Relaxed structures from a DFT study of a free-standing 1.19 nm thick (001) film of PtSi (Pnma); 16 atomic layers, both faces Si-terminated and cut 0.66 Å above the next Pt layer

They can include metastable forms, forms that only their symmetry keeps from distorting, and reference structures, such as a clean host or a free molecule. Many lattices were held, and may come from another functional.

A bulk crystal (PtSi), relaxed in r2SCAN with the lattice free:
{"group": "Pnma", "cell": {"a": 5.616, "b": 3.613, "c": 5.953}, "sites": [["Pt", "4c", 0.0068, 0.75, 0.6938], ["Si", "4c", 0.1777, 0.25, 0.9176]]}

A bulk crystal (PtSi), relaxed in PBEsol with the lattice free:
{"group": "Pnma", "cell": {"a": 5.577, "b": 3.611, "c": 5.916}, "sites": [["Pt", "4c", 0.0024, 0.25, 0.808], ["Si", "4c", 0.1775, 0.75, 0.5845]]}

A bulk crystal (PtSi), relaxed in RPBE with the lattice free:
{"group": "Pnma", "cell": {"a": 5.685, "b": 3.648, "c": 6.015}, "sites": [["Pt", "4c", 0.0066, 0.25, 0.8059], ["Si", "4c", 0.1782, 0.75, 0.5827]]}

A film (8 Pt and 8 Si atoms), relaxed in PBEsol:
16
Lattice="3.6133 0 0 0 5.6158 0 0 0 25.9" pbc="T T F"
Si 0.903 4.543 7.578
Pt 2.71 2.839 8.373
Pt 2.71 5.581 8.818
Si 0.903 1.706 9.409
Si 2.71 3.859 10.531
Pt 0.903 0.014 11.146
Pt 0.903 2.827 11.808
Si 2.71 1.021 12.439
Si 0.903 4.595 13.461
Pt 2.71 2.789 14.092
Pt 2.71 5.602 14.754
Si 0.903 1.757 15.369
Si 2.71 3.91 16.491
Pt 0.903 0.035 17.082
Pt 0.903 2.777 17.527
Si 2.71 1.073 18.322

A film (8 Pt and 8 Si atoms), relaxed in r2SCAN:
16
Lattice="3.6133 0 0 0 5.6158 0 0 0 25.9" pbc="T T F"
Si 0.903 4.551 7.489
Pt 2.71 2.819 8.348
Pt 2.71 5.56 8.763
Si 0.903 1.688 9.364
Si 2.71 3.862 10.49
Pt 0.903 0.034 11.142
Pt 0.903 2.847 11.787
Si 2.71 1.027 12.443
Si 0.903 4.589 13.457
Pt 2.71 2.769 14.113
Pt 2.71 5.582 14.758
Si 0.903 1.753 15.41
Si 2.71 3.928 16.536
Pt 0.903 0.056 17.137
Pt 0.903 2.796 17.552
Si 2.71 1.065 18.411
